Computed properties of Cd2AsN3 (Cmc21)

This crystal was modelled from Mg2AsN3 (Cmc21; itself a constructed crystal) by replacing Mg by Cd.

The geometry is from HSE06 (VASP, 520 eV cutoff) under symmetry constraints. Single-point runs followed with rSCAN (VASP). Values from r2SCAN (VASP) and the machine-learned potential MACE-MPA-0 follow a separate relaxation.

Computing times, on virtual CPUs of a shared AMD EPYC server
Method | k-points | One run
HSE06 (VASP) | 3×3×3 | 5.1 min on 12 CPUs
r2SCAN (VASP) | 5×5×5 | 3.9 min on 4 CPUs
rSCAN (VASP) | 5×5×5 | 5.8 min on 1 CPU
DD-r2SCANH (VASP) | 3×3×3 | 2.1 min on 16 CPUs
MACE-MPA-0 | n/a | under 1 s on 1 CPU
One run is the wall time to compute the 12-atom cell from scratch, at fixed geometry with those k-points, plus any analysis of its bands, orbitals and charges, which differs between methods. One run of DD-r2SCANH (VASP) leaves out the run for its permittivity. Semilocal runs correct the energies, forces and stresses of HSE06 (VASP) for a coarse k-mesh, and a single run's time leaves them out.

The HSE06 k-mesh is coarse, which can put its gap about 0.05 eV off.

{"space_group": "Cmc21 (No. 36)", "abc_angstrom": [10.379, 6.079, 5.345], "angles": [90, 90, 90], "sites": [["N", "4a", 0, 0.6157, 0.1581], ["N", "8b", 0.1422, 0.2011, 0.081], ["Cd", "8b", 0.3371, 0.3411, 0.0004], ["As", "4a", 0, 0.3445, 0.0045]]}

Cd has 4 N at 2.24 to 2.33 Å; As has 4 N at 1.76 to 1.87 Å.

Property | Method and value
Band gap (eV) | HSE06 gives 1.61, r2SCAN gives 0.73, rSCAN gives 0.77
Formation energy (eV/atom) | HSE06 gives 0.280, r2SCAN gives 0.173, MACE-MPA-0 gives 0.307
Volume per atom (Å³) | HSE06 gives 14.05, r2SCAN gives 14.14, MACE-MPA-0 gives 14.79
Bulk modulus (GPa) | MACE-MPA-0 gives 105
Harmonic-mean electron mass (m_e) | r2SCAN gives 0.133
Harmonic-mean hole mass (m_e) | r2SCAN gives 1.02

In HSE06 the gap is indirect; the conduction edge is mainly N s and Cd s. TASK in the program GPAW has no result, as it didn't converge within the allowed steps.

At 0 K, MACE-MPA-0 finds no imaginary vibration in a supercell of 24 atoms. In HSE06 it is unstable against its elements.